Relaxed structures from a DFT study of gaseous CuCp(C2Me2); name: (2-butyne)(cyclopentadienyl)copper

They can include metastable forms and fragments. An ion may have rearranged or come apart. Learned potentials proposed many of the starting structures.

The neutral form of CuCp(C2Me2) (9 C, 1 Cu and 11 H atoms, singlet), relaxed in ωB97X-D3(BJ):
21
pbc="F F F"
Cu -0.119 -0.048 -0.14
C -1.918 -1.165 -0.78
C -0.769 -1.836 -1.306
C -0.106 -0.944 -2.189
C -0.836 0.285 -2.202
C -1.972 0.136 -1.354
H -2.651 -1.596 -0.097
H -0.47 -2.861 -1.085
H 0.797 -1.159 -2.761
H -0.598 1.163 -2.804
H -2.743 0.886 -1.175
C 0.37 -0.738 2.81
C 0.7 0.151 1.678
C 1.172 1.035 0.946
C 1.926 2.178 0.396
H 0.942 -0.445 3.705
H 0.61 -1.783 2.564
H -0.703 -0.685 3.043
H 2.576 2.616 1.17
H 2.552 1.857 -0.45
H 1.239 2.954 0.03

The cation of CuCp(C2Me2) (9 C, 1 Cu and 11 H atoms, charge +1, doublet), relaxed in ωB97X-D3(BJ):
21
pbc="F F F"
Cu -0.106 -0.065 -0.135
C -2.023 -0.985 -0.811
C -0.991 -1.85 -1.155
C -0.121 -1.146 -2.082
C -0.649 0.169 -2.302
C -1.811 0.286 -1.529
H -2.862 -1.2 -0.148
H -0.861 -2.879 -0.82
H 0.779 -1.558 -2.542
H -0.232 0.923 -2.969
H -2.469 1.155 -1.473
C 0.654 -0.955 2.704
C 0.821 0.107 1.692
C 1.111 1.111 1.031
C 1.623 2.39 0.5
H 1.213 -0.67 3.608
H 1.047 -1.914 2.337
H -0.404 -1.082 2.973
H 2.237 2.872 1.275
H 2.248 2.225 -0.389
H 0.798 3.066 0.236

The anion of CuCp(C2Me2) (9 C, 1 Cu and 11 H atoms, charge -1, doublet), relaxed in ωB97X-D3(BJ):
21
pbc="F F F"
Cu 0.507 0.395 -0.425
C -1.477 -1.379 -1.531
C -0.145 -1.789 -1.769
C 0.565 -0.686 -2.322
C -0.351 0.415 -2.422
C -1.611 -0.028 -1.927
H -2.26 -1.99 -1.072
H 0.276 -2.774 -1.552
H 1.589 -0.707 -2.706
H -0.15 1.377 -2.899
H -2.517 0.579 -1.854
C -0.959 -0.565 2.431
C 0.192 0.38 2.349
C 0.938 0.916 1.411
C 2.074 1.886 1.69
H -1.837 -0.096 2.909
H -0.707 -1.461 3.026
H -1.263 -0.905 1.421
H 2.204 2.091 2.77
H 3.029 1.493 1.297
H 1.902 2.848 1.175
